Relaxed structures from a DFT study of interstitial H in amorphous InGaZnO4

They can include metastable forms and reference structures, such as a clean host or a free molecule. Learned potentials proposed many of the starting structures, and made any amorphous part.

A periodic cell (Ga24HIn24O96Zn24, charge +1), relaxed in HSE06:
169
Lattice="12.9342 0 0 0 12.9342 0 0 0 12.9342" pbc="T T T"
O 1.083 1.427 0.024
O 11.531 8.587 0.142
O 0.433 11.296 0.097
O 12.045 3.263 0.202
O 1.951 4.461 0.24
In 7.74 8.749 0.313
In 10.154 11.819 0.293
O 5.327 11.273 0.476
In 10.212 4.111 0.653
Zn 3.804 3.814 0.837
O 8.232 5.277 0.818
O 10.922 6.07 0.866
O 0.966 7.014 0.883
O 8.817 2.579 0.959
Zn 7.096 3.644 1.08
O 2.684 9.577 1.128
Zn 7.079 11.442 1.326
O 10.937 0.339 1.475
Ga 1.579 11.001 1.535
Zn 2.151 1.334 1.622
Zn 12.131 1.89 1.555
O 4.572 7.528 1.556
Ga 10.782 8.855 1.82
In 4.655 9.808 1.792
O 2.736 12.425 1.789
O 9.082 8.1 1.863
Zn 12.468 6.334 1.965
In 2.49 7.654 2.009
O 6.709 9.539 2.023
Ga 8.734 6.327 2.234
O 7.874 12.846 2.209
O 5.607 3.96 2.285
O 10.438 10.612 2.264
O 3.039 2.839 2.52
In 9.363 1.346 2.692
O 10.758 3.02 2.685
O 0.423 0.985 2.78
In 5.21 5.924 2.894
Zn 11.938 12.264 2.901
O 0.421 10.9 2.961
O 5.207 0.54 3.124
O 11.822 7.968 3.106
O 3.044 5.905 3.156
Zn 4.902 2.458 3.296
O 7.159 6.619 3.251
Ga 3.704 12.444 3.342
O 0.047 5.131 3.404
In 1.892 4.176 3.604
O 9.639 5.783 3.747
Zn 7.331 8.662 3.667
O 4.11 10.678 3.656
O 2.281 8.636 3.806
Ga 6.89 0.024 3.85
O 10.401 12.898 4.143
O 7.825 1.583 4.226
In 0.353 9.272 4.25
In 11.261 4.222 4.269
In 9.627 10.897 4.394
Ga 0.953 1.08 4.508
H 0.318 6.376 4.505
O 7.507 11.268 4.458
O 2.744 0.429 4.668
Zn 7.747 5.625 4.942
In 10.572 7.499 4.854
O 8.944 8.816 4.894
O 0.952 2.85 4.95
O 5.272 5.903 5.02
Zn 2.654 6.689 5.038
O 6.007 8.968 5.06
Ga 3.391 9.583 5.111
O 0.651 7.034 5.176
O 11.509 9.685 5.2
O 5.111 2.763 5.289
O 12.815 0.121 5.642
O 2.767 4.716 5.657
O 5.958 12.85 5.742
O 11.168 5.685 5.811
Ga 6.219 10.774 5.779
O 10.999 2.851 5.855
Ga 4.596 4.463 5.911
O 8.075 4.05 5.998
O 3.644 7.956 6.01
O 1.623 10.035 6.005
In 10.782 0.676 6.145
In 7.142 2.121 6.094
In 4.168 0.899 6.187
Ga 5.459 7.572 6.17
O 4.393 10.636 6.32
O 7.265 6.782 6.445
O 10.028 11.473 6.475
Zn 1.002 11.885 6.566
Zn 8.165 8.486 6.762
In 1.48 3.409 6.87
Ga 9.643 3.599 6.864
In 12.675 6.469 6.985
Ga 11.142 9.926 7.042
O 8.993 1.779 7.13
O 10.92 7.975 7.101
O 7.228 10.152 7.285
O 2.714 12.564 7.395
O 3.3 2.411 7.503
O 5.319 4.636 7.616
Ga 1.247 9.41 7.762
O 5.9 1.684 7.88
O 0.607 4.895 7.937
O 12.734 10.68 7.874
Ga 3.688 11.098 7.947
Zn 8.666 11.316 7.869
O 0.661 1.861 8.008
O 5.515 7.775 8.126
O 0.679 7.789 8.235
Ga 4.813 3.075 8.417
O 9.888 4.715 8.364
In 6.811 6.143 8.445
Zn 10.106 6.646 8.378
O 10.995 0.499 8.482
Zn 2.213 1.001 8.687
O 8.47 7.634 8.658
O 2.641 9.877 8.831
O 10.214 10.243 8.765
O 5.161 11.414 8.921
Zn 6.102 0.128 8.987
Zn 9.153 1.221 9.004
In 6.032 9.479 9.148
O 8.001 12.608 9.121
Ga 12.314 1.604 9.263
In 11.596 11.633 9.554
Zn 0.408 4.479 9.787
O 11.801 3.209 9.947
Ga 10.107 3.96 10.084
Zn 0.043 7.587 10.055
In 9.423 8.833 10.138
O 0.016 0.108 10.241
O 4.526 3.245 10.174
O 11.041 7.39 10.232
O 8.972 2.579 10.291
O 7.038 5.287 10.261
O 7.676 9.924 10.305
O 2.92 0.75 10.396
O 1.515 3.194 10.766
O 0.693 9.181 10.948
O 4.842 9.567 10.941
O 0.465 5.972 11.032
In 2.767 9.259 10.978
Ga 3.152 2.428 11.071
In 7.853 11.797 11.096
O 5.904 12.713 11.172
Zn 5.845 4.177 11.274
O 9.962 5.077 11.537
O 11.064 10.826 11.452
O 2.903 11.256 11.653
Ga 4.731 11.301 11.664
In 1.474 12.744 11.704
Zn 7.921 6.069 11.8
O 9.209 0.156 11.854
O 3.112 7.294 11.903
O 9.076 7.739 11.921
Zn 8.505 1.931 12.057
Ga 10.73 6.843 12.089
Ga 12.5 9.878 12.204
Zn 5.462 1.27 12.303
O 6.683 2.709 12.312
O 6.473 7.44 12.325
Ga 1.685 6.117 12.37
Ga 0.769 3.199 12.457
O 4.855 5.088 12.721
Ga 4.79 6.904 12.659
O 3.823 2.099 12.76
O 8.358 10.711 12.91

A periodic cell (Ga24HIn24O96Zn24, charge +1), relaxed in r2SCAN:
169
Lattice="12.9342 0 0 0 12.9342 0 0 0 12.9342" pbc="T T T"
O 0.548 11.39 0.006
O 1.107 1.414 0.053
O 12.039 3.211 0.181
In 7.697 8.706 0.221
O 1.978 4.412 0.257
In 10.17 11.802 0.337
O 5.364 11.297 0.431
In 10.241 4.063 0.719
O 8.264 5.212 0.798
O 11.981 9.2 0.787
Zn 3.82 3.764 0.889
O 10.946 6.091 0.883
O 0.948 6.987 0.911
O 8.823 2.531 0.98
O 2.71 9.571 1.037
Zn 7.108 3.6 1.135
Zn 7.115 11.411 1.283
O 11.001 0.312 1.495
H 12.518 9.701 1.465
Ga 1.616 11.008 1.48
Zn 2.197 1.316 1.629
Zn 12.195 1.857 1.563
O 4.598 7.521 1.577
O 9.022 8.058 1.815
In 4.652 9.837 1.759
O 2.77 12.397 1.838
In 2.5 7.659 2.004
O 6.699 9.52 1.969
Zn 12.461 6.356 2.06
Ga 10.599 8.921 2.071
Ga 8.76 6.267 2.208
O 7.918 12.807 2.159
O 5.66 3.957 2.38
O 10.245 10.679 2.36
O 3.069 2.821 2.549
In 9.403 1.328 2.706
O 10.799 2.987 2.684
O 0.29 10.708 2.748
O 0.464 0.921 2.804
In 5.222 5.928 2.959
Zn 11.97 12.249 2.951
O 5.222 0.541 3.093
O 3.07 5.941 3.224
O 11.725 7.945 3.172
Zn 4.925 2.451 3.342
O 0.025 4.987 3.294
O 7.197 6.576 3.258
Ga 3.738 12.441 3.393
Zn 7.362 8.63 3.547
In 1.899 4.194 3.603
O 9.695 5.715 3.707
O 2.282 8.743 3.737
O 4.208 10.677 3.694
Ga 6.902 12.931 3.764
O 7.814 1.543 4.188
O 10.434 12.93 4.152
In 11.314 4.184 4.305
In 0.322 9.21 4.324
In 9.612 10.952 4.428
O 7.45 11.248 4.437
Ga 0.978 1.085 4.538
O 2.765 0.41 4.713
O 9.005 8.839 4.681
Zn 7.793 5.542 4.921
In 10.563 7.411 4.872
O 0.977 2.858 4.969
Zn 2.391 6.726 5.064
Ga 3.317 9.629 5.098
O 5.452 5.932 5.169
O 6.206 8.84 5.167
O 11.53 9.936 5.17
O 5.083 2.761 5.32
O 0.57 7.304 5.302
O 12.838 0.098 5.643
O 2.801 4.774 5.691
Ga 6.211 10.835 5.799
O 5.94 12.86 5.767
O 10.997 2.789 5.856
O 8.017 3.923 5.922
Ga 4.622 4.476 5.962
O 11.056 5.61 5.955
O 3.543 7.968 5.959
O 1.652 10.1 6.025
In 7.101 1.998 6.084
In 10.797 0.637 6.173
Ga 5.29 7.572 6.17
In 4.151 0.919 6.269
O 4.431 10.554 6.341
Zn 7.936 8.549 6.354
O 8.023 6.639 6.523
O 9.976 11.508 6.513
Zn 1.017 11.913 6.631
Ga 9.577 3.479 6.814
In 1.495 3.452 6.891
In 12.673 6.52 6.984
O 10.905 8.033 6.978
Ga 11.152 9.963 7.008
O 8.956 1.67 7.116
O 7.258 10.132 7.27
O 2.759 12.552 7.454
O 3.3 2.465 7.561
O 5.405 4.614 7.648
Zn 9.743 6.487 7.63
Ga 1.262 9.394 7.767
O 5.853 1.639 7.926
O 12.767 10.696 7.882
Zn 8.69 11.255 7.935
O 0.668 1.843 7.97
O 0.6 4.928 7.956
O 5.729 7.659 7.989
Ga 3.729 11.064 7.979
O 9.69 4.591 8.296
O 0.636 7.815 8.32
In 7.007 5.997 8.429
O 10.998 0.483 8.489
Ga 4.839 3.084 8.48
Zn 2.209 1.028 8.713
O 2.703 9.801 8.82
O 10.261 10.196 8.765
O 5.227 11.347 8.939
Zn 9.15 1.189 9.007
O 8.627 7.285 9.009
Zn 6.102 0.115 9.056
In 6.138 9.394 9.118
O 8.008 12.572 9.128
Ga 12.325 1.598 9.242
In 11.619 11.623 9.555
Zn 0.387 4.445 9.786
O 11.767 3.208 9.878
Ga 10.044 3.919 10.005
Zn 0.162 7.555 10.136
In 9.556 8.706 10.147
O 0.076 0.109 10.203
O 4.505 3.316 10.222
O 8.941 2.52 10.31
O 7.04 5.127 10.282
O 7.782 9.837 10.286
O 3.017 0.766 10.376
O 1.493 3.13 10.755
O 11.359 7.85 10.87
O 4.952 9.5 10.928
O 0.822 9.186 10.99
In 2.868 9.226 11.01
Ga 3.17 2.441 11.103
O 0.483 5.897 11.057
In 7.934 11.734 11.078
O 5.979 12.71 11.149
Zn 5.873 4.102 11.364
O 9.998 5.001 11.494
O 11.088 10.822 11.476
O 3.006 11.261 11.574
Ga 4.823 11.276 11.583
Zn 7.911 6.027 11.722
In 1.566 12.769 11.665
O 9.251 0.13 11.868
O 3.125 7.234 11.939
O 9.079 7.628 11.98
Zn 8.501 1.886 12.084
Ga 10.695 6.646 12.075
Ga 12.586 9.958 12.117
O 6.447 7.363 12.263
Zn 5.455 1.174 12.375
O 6.669 2.624 12.392
Ga 1.684 6.073 12.412
Ga 0.774 3.175 12.463
Ga 4.791 6.832 12.701
O 3.822 2.045 12.799
O 4.887 5.019 12.814
O 8.397 10.653 12.893

A periodic cell (Ga24HIn24O96Zn24, charge +1), relaxed in HSE06:
169
Lattice="12.9342 0 0 0 12.9342 0 0 0 12.9342" pbc="T T T"
O 1.13 1.418 0.042
O 0.583 11.4 0.021
O 12.042 3.206 0.196
O 1.968 4.423 0.242
In 7.717 8.696 0.247
In 10.159 11.804 0.327
O 5.367 11.264 0.443
In 10.24 4.061 0.709
O 8.276 5.214 0.808
O 11.987 9.231 0.799
Zn 3.798 3.769 0.874
O 10.963 6.073 0.86
O 0.972 6.979 0.927
O 8.83 2.534 0.973
Zn 7.11 3.608 1.121
O 2.725 9.573 1.079
Zn 7.128 11.394 1.287
O 10.983 0.299 1.496
H 12.515 9.731 1.479
Ga 1.63 11.006 1.501
Zn 2.17 1.316 1.649
Zn 12.163 1.861 1.583
O 4.59 7.512 1.597
O 9.044 8.039 1.809
In 4.665 9.823 1.774
O 2.761 12.405 1.861
In 2.504 7.661 2.02
O 6.707 9.506 1.979
Zn 12.467 6.341 2.052
Ga 10.607 8.922 2.078
Ga 8.75 6.262 2.223
O 7.898 12.812 2.163
O 5.659 3.964 2.378
O 10.227 10.671 2.367
O 3.053 2.835 2.549
In 9.388 1.322 2.7
O 10.77 2.987 2.69
O 0.447 0.934 2.819
O 0.289 10.704 2.752
In 5.215 5.919 2.966
Zn 11.962 12.248 2.951
O 5.219 0.542 3.122
O 3.067 5.936 3.232
O 11.723 7.938 3.175
Zn 4.912 2.461 3.338
O 0.017 4.964 3.298
O 7.187 6.568 3.261
Ga 3.742 12.436 3.4
In 1.895 4.199 3.617
Zn 7.36 8.615 3.561
O 9.686 5.72 3.719
O 2.268 8.736 3.747
O 4.194 10.668 3.685
Ga 6.902 -0.001 3.773
O 7.817 1.535 4.197
O 10.421 12.92 4.156
In 11.293 4.19 4.298
In 0.317 9.204 4.326
In 9.612 10.947 4.435
Ga 0.98 1.09 4.546
O 7.452 11.26 4.455
O 2.765 0.409 4.712
O 9.013 8.835 4.681
Zn 7.795 5.536 4.935
In 10.571 7.417 4.872
O 1.016 2.853 4.985
Zn 2.395 6.728 5.074
Ga 3.312 9.626 5.095
O 5.439 5.936 5.168
O 6.214 8.839 5.179
O 11.536 9.929 5.171
O 5.087 2.768 5.321
O 0.572 7.308 5.311
O 12.837 0.114 5.652
O 2.804 4.774 5.697
O 10.989 2.786 5.831
Ga 6.216 10.838 5.811
O 5.934 12.865 5.786
O 8.023 3.906 5.926
O 11.067 5.624 5.941
Ga 4.621 4.479 5.963
O 3.552 7.973 5.953
O 1.651 10.096 6.026
In 7.106 1.996 6.084
In 10.795 0.633 6.161
In 4.151 0.927 6.25
Ga 5.292 7.576 6.17
O 4.431 10.553 6.324
Zn 7.941 8.546 6.351
O 7.991 6.631 6.539
O 9.985 11.495 6.515
Zn 1.008 11.907 6.625
Ga 9.581 3.459 6.812
In 1.51 3.451 6.897
In 12.674 6.518 6.977
O 10.886 8.031 6.969
Ga 11.153 9.954 7.008
O 8.97 1.653 7.101
O 7.265 10.134 7.268
O 2.762 12.551 7.437
O 3.318 2.456 7.545
O 5.396 4.625 7.648
Zn 9.727 6.46 7.617
Ga 1.255 9.391 7.76
O 5.884 1.656 7.927
O 0.609 4.932 7.937
O 12.764 10.692 7.878
Zn 8.703 11.239 7.948
O 0.687 1.861 7.987
O 5.721 7.684 7.992
Ga 3.723 11.061 7.954
O 9.734 4.567 8.286
O 0.606 7.825 8.313
In 6.974 6.027 8.442
O 11.016 0.479 8.491
Ga 4.85 3.083 8.467
Zn 2.227 1.018 8.701
O 2.696 9.804 8.805
O 10.278 10.19 8.779
O 5.226 11.349 8.895
Zn 6.115 0.104 9.033
Zn 9.161 1.177 8.996
O 8.625 7.263 9.005
In 6.132 9.419 9.108
O 8.017 12.565 9.136
Ga 12.341 1.593 9.245
In 11.629 11.621 9.551
Zn 0.407 4.451 9.775
O 11.788 3.201 9.882
Ga 10.07 3.909 10
Zn 0.148 7.573 10.142
In 9.543 8.684 10.127
O 0.086 0.097 10.199
O 4.496 3.302 10.201
O 7.792 9.845 10.249
O 8.971 2.511 10.299
O 7 5.162 10.283
O 3.002 0.77 10.38
O 1.492 3.138 10.764
O 11.328 7.825 10.847
O 4.942 9.516 10.898
O 0.516 5.913 11.037
O 0.824 9.189 11.01
In 2.866 9.236 10.982
Ga 3.159 2.443 11.095
In 7.92 11.722 11.076
O 5.971 12.685 11.152
Zn 5.838 4.113 11.353
O 9.995 4.987 11.488
O 11.125 10.862 11.491
O 3.003 11.257 11.57
Ga 4.815 11.266 11.61
Zn 7.887 6.046 11.719
In 1.568 12.772 11.664
O 9.209 0.113 11.889
O 3.13 7.259 11.94
O 9.067 7.629 11.971
Zn 8.507 1.894 12.072
Ga 10.673 6.635 12.065
Ga 12.609 9.99 12.137
Zn 5.468 1.198 12.334
O 6.441 7.389 12.299
O 6.677 2.644 12.372
Ga 1.691 6.088 12.406
Ga 0.772 3.174 12.467
Ga 4.785 6.845 12.712
O 3.839 2.065 12.773
O 4.873 5.037 12.811
O 8.398 10.637 12.885

A periodic cell (Ga24HIn24O96Zn24, charge -1), relaxed in r2SCAN:
169
Lattice="12.9342 0 0 0 12.9342 0 0 0 12.9342" pbc="T T T"
O 1.09 1.393 0.055
O 0.439 11.275 0.114
O 12.022 3.206 0.181
O 1.976 4.392 0.222
O 11.564 8.614 0.281
In 7.724 8.711 0.308
In 10.18 11.804 0.32
O 5.332 11.253 0.467
In 10.201 4.083 0.61
O 8.242 5.228 0.808
Zn 3.819 3.767 0.885
O 0.948 6.952 0.904
O 8.806 2.534 0.961
O 10.879 6.058 0.97
Zn 7.102 3.606 1.106
O 2.676 9.539 1.109
Zn 7.076 11.416 1.317
O 10.973 0.338 1.493
Zn 2.158 1.308 1.646
Zn 12.133 1.916 1.629
O 4.588 7.514 1.558
Ga 1.567 10.954 1.561
In 4.653 9.773 1.792
O 2.737 12.387 1.787
O 9.096 8.098 1.872
Ga 10.785 8.888 1.921
In 2.489 7.613 2.021
O 6.713 9.519 2.019
Zn 12.47 6.316 2.062
Ga 8.832 6.294 2.199
O 7.906 12.771 2.226
O 5.613 3.916 2.3
O 10.447 10.654 2.282
O 3.05 2.801 2.543
In 9.372 1.325 2.706
O 10.745 3.003 2.706
O 0.434 0.952 2.792
In 5.229 5.904 2.905
Zn 11.96 12.218 2.923
O 0.442 10.842 3.004
O 5.204 0.51 3.098
O 11.846 7.96 3.142
O 3.071 5.888 3.172
O 7.205 6.569 3.186
Zn 4.91 2.426 3.319
O 0.018 4.931 3.279
Ga 3.705 12.41 3.344
In 1.9 4.179 3.627
Zn 7.4 8.583 3.608
O 4.169 10.662 3.667
O 9.68 5.764 3.76
O 2.376 8.616 3.815
Ga 6.881 0.002 3.85
O 10.421 12.9 4.147
O 7.805 1.583 4.169
In 11.265 4.227 4.311
In 0.418 9.2 4.364
In 9.645 10.893 4.391
Ga 0.957 1.048 4.523
O 7.493 11.264 4.494
O 2.74 0.37 4.685
O 8.996 8.839 4.723
Zn 7.763 5.578 4.892
In 10.646 7.486 4.872
O 0.985 2.812 4.977
O 5.418 5.839 5.034
O 6.025 8.863 4.994
Zn 2.489 6.742 5.112
Ga 3.497 9.522 5.121
O 11.569 9.863 5.184
O 5.063 2.739 5.293
O 0.631 7.29 5.387
O 2.802 4.729 5.647
O 12.823 0.095 5.66
O 6.015 0.044 5.763
Ga 6.322 10.582 5.773
O 10.982 2.837 5.9
O 8.011 3.961 5.898
Ga 4.623 4.457 5.917
O 11.148 5.676 5.917
O 3.733 7.888 6.02
O 1.753 10.075 6.032
In 7.087 2.021 6.082
In 10.778 0.653 6.167
In 4.162 0.865 6.208
Ga 5.566 7.483 6.184
O 4.514 10.619 6.315
O 7.439 6.769 6.417
O 9.978 11.517 6.494
Zn 1.042 11.882 6.575
Ga 9.534 3.513 6.838
Zn 8.456 8.406 6.791
In 1.573 3.347 6.881
In 12.809 6.345 7.041
O 10.515 8.186 6.956
Ga 11.131 10.009 7.012
O 8.95 1.686 7.115
O 7.328 9.998 7.281
O 2.774 12.521 7.431
O 3.345 2.355 7.559
O 5.384 4.593 7.615
Ga 1.276 9.402 7.742
O 12.766 10.711 7.864
Ga 3.76 11.039 7.947
Zn 8.659 11.274 7.904
O 5.948 1.681 7.998
O 0.688 1.786 7.99
O 0.978 4.896 7.999
O 5.639 7.625 8.131
Zn 10.221 6.498 8.172
O 9.441 4.61 8.34
O 0.59 7.862 8.272
In 7.035 5.98 8.409
O 10.998 0.5 8.495
Ga 4.845 3.069 8.47
Zn 2.223 0.948 8.729
H 11.692 6.046 8.663
O 8.623 7.43 8.772
O 2.697 9.825 8.824
O 10.237 10.267 8.794
O 5.24 11.326 8.935
Zn 6.098 0.095 9.03
Zn 9.146 1.203 9.008
O 8.008 12.573 9.137
Ga 12.319 1.623 9.247
In 6.087 9.348 9.153
In 11.625 11.632 9.579
O 11.74 3.28 9.757
Zn 0.394 4.481 9.767
Ga 10.02 3.988 10.039
Zn 0.092 7.554 10.076
In 9.5 8.76 10.147
O 4.466 3.308 10.209
O 0.033 0.138 10.264
O 8.995 2.524 10.335
O 7.054 5.192 10.3
O 7.725 9.843 10.305
O 2.968 0.722 10.424
O 11.219 7.697 10.618
O 1.438 3.095 10.745
O 0.507 5.927 11.038
O 0.745 9.178 10.989
In 2.797 9.217 10.992
O 4.883 9.506 10.958
Ga 3.124 2.422 11.09
In 7.896 11.733 11.095
O 5.931 12.685 11.167
Zn 5.841 4.15 11.324
O 9.997 5.089 11.524
O 11.088 10.831 11.489
O 2.938 11.231 11.637
Ga 4.765 11.262 11.639
In 1.492 12.709 11.734
Zn 7.969 6.021 11.778
O 9.226 0.128 11.864
O 3.119 7.248 11.927
O 9.053 7.689 11.98
Zn 8.486 1.882 12.074
Ga 10.764 6.942 12.246
Ga 12.501 9.832 12.214
Zn 5.438 1.216 12.308
O 6.662 2.656 12.337
O 6.469 7.387 12.294
Ga 1.694 6.067 12.393
Ga 0.756 3.153 12.464
Ga 4.799 6.865 12.672
O 3.813 2.064 12.777
O 4.856 5.047 12.776
O 8.371 10.68 12.919

A periodic cell (Ga24HIn24O96Zn24, charge -1), relaxed in HSE06:
169
Lattice="12.9342 0 0 0 12.9342 0 0 0 12.9342" pbc="T T T"
O 1.114 1.391 0.041
O 0.467 11.263 0.113
O 12.029 3.204 0.205
O 1.967 4.401 0.21
O 11.564 8.637 0.293
In 7.737 8.699 0.309
In 10.17 11.8 0.312
O 5.335 11.234 0.492
In 10.206 4.093 0.578
O 8.259 5.228 0.815
Zn 3.8 3.768 0.871
O 10.909 6.048 0.943
O 0.973 6.942 0.921
O 8.825 2.546 0.952
Zn 7.108 3.612 1.096
O 2.697 9.536 1.144
Zn 7.095 11.397 1.33
O 10.947 0.325 1.497
O 4.589 7.501 1.576
Ga 1.575 10.946 1.567
Zn 2.129 1.303 1.663
Zn 12.089 1.921 1.658
In 4.668 9.758 1.805
O 2.724 12.388 1.803
O 9.103 8.069 1.852
Ga 10.778 8.889 1.932
In 2.498 7.613 2.034
O 6.721 9.498 2.017
Zn 12.479 6.307 2.066
Ga 8.819 6.279 2.218
O 7.878 12.779 2.248
O 5.613 3.921 2.296
O 10.418 10.647 2.284
O 3.026 2.814 2.542
In 9.352 1.324 2.705
O 10.72 2.997 2.731
O 0.413 0.959 2.801
In 5.219 5.891 2.912
Zn 11.943 12.207 2.917
O 0.429 10.827 2.992
O 5.19 0.516 3.125
O 11.836 7.958 3.146
O 3.065 5.885 3.179
O 7.198 6.54 3.198
Zn 4.89 2.439 3.314
O 0.008 4.924 3.306
Ga 3.705 12.399 3.342
In 1.893 4.185 3.641
Zn 7.405 8.553 3.598
O 4.157 10.649 3.659
O 9.683 5.771 3.77
O 2.353 8.612 3.82
Ga 6.868 0.023 3.874
O 7.806 1.594 4.176
O 10.404 12.886 4.151
In 11.24 4.239 4.314
In 0.407 9.202 4.362
In 9.63 10.895 4.4
Ga 0.949 1.05 4.523
O 7.478 11.29 4.532
O 2.728 0.361 4.673
O 9.002 8.844 4.697
Zn 7.742 5.564 4.917
In 10.65 7.5 4.871
O 1.032 2.8 4.992
O 5.399 5.844 5.033
O 6.041 8.839 4.987
Zn 2.473 6.755 5.118
Ga 3.474 9.53 5.116
O 11.571 9.865 5.183
O 5.046 2.769 5.288
O 0.615 7.304 5.399
O 12.817 0.107 5.665
O 2.785 4.745 5.657
O 5.998 0.121 5.778
Ga 6.331 10.53 5.769
O 10.978 2.833 5.877
O 8.013 3.947 5.918
Ga 4.601 4.473 5.923
O 11.139 5.705 5.93
O 3.731 7.901 6.008
O 1.753 10.082 6.031
In 7.082 2.028 6.089
In 10.774 0.646 6.152
In 4.138 0.898 6.164
Ga 5.55 7.482 6.179
O 4.527 10.617 6.289
O 7.406 6.759 6.436
O 9.982 11.509 6.498
Zn 1.033 11.885 6.575
Ga 9.538 3.473 6.837
Zn 8.446 8.388 6.784
In 1.583 3.344 6.89
O 10.486 8.205 6.937
Ga 11.13 10.01 7.007
O 8.963 1.655 7.094
In 12.815 6.358 7.05
O 7.337 9.984 7.276
O 2.784 12.529 7.403
O 3.366 2.355 7.547
O 5.35 4.622 7.622
Ga 1.284 9.411 7.741
O 12.766 10.705 7.86
Ga 3.769 11.053 7.914
Zn 8.669 11.252 7.916
O 6.01 1.734 8.036
O 0.711 1.792 8.003
O 0.949 4.883 7.981
Zn 10.197 6.427 8.067
O 5.623 7.669 8.13
O 9.514 4.549 8.336
O 0.62 7.867 8.27
In 6.966 6.025 8.434
O 11.017 0.493 8.498
Ga 4.857 3.079 8.467
Zn 2.248 0.937 8.72
H 11.697 6.123 8.66
O 8.63 7.378 8.753
O 2.708 9.851 8.809
O 10.255 10.255 8.804
O 5.257 11.342 8.881
Zn 6.121 0.103 9.005
Zn 9.156 1.187 8.996
O 8.019 12.558 9.145
In 6.081 9.383 9.15
Ga 12.341 1.609 9.251
In 11.63 11.628 9.577
O 11.773 3.256 9.793
Zn 0.419 4.477 9.769
Ga 10.055 3.959 10.043
Zn 0.091 7.561 10.071
In 9.497 8.709 10.1
O 4.45 3.305 10.198
O 0.049 0.115 10.252
O 9.032 2.497 10.334
O 7.019 5.216 10.296
O 7.749 9.835 10.265
O 2.96 0.718 10.427
O 11.232 7.736 10.651
O 1.444 3.094 10.759
O 4.883 9.537 10.937
O 0.548 5.94 11.017
O 0.763 9.177 10.999
In 2.806 9.232 10.973
Ga 3.121 2.415 11.09
In 7.886 11.709 11.089
O 5.932 12.661 11.178
Zn 5.814 4.153 11.319
O 9.984 5.073 11.513
O 11.124 10.875 11.505
O 2.94 11.231 11.646
Ga 4.761 11.263 11.677
In 1.492 12.704 11.732
Zn 7.982 6.016 11.764
O 9.179 0.103 11.891
O 3.132 7.271 11.933
O 9.05 7.691 11.961
Zn 8.494 1.881 12.07
Ga 12.51 9.839 12.211
Zn 5.457 1.228 12.289
O 6.672 2.669 12.325
Ga 10.764 6.986 12.268
O 6.469 7.396 12.313
Ga 1.707 6.08 12.389
Ga 0.757 3.148 12.472
Ga 4.802 6.869 12.683
O 3.834 2.073 12.761
O 4.847 5.057 12.777
O 8.366 10.662 12.912
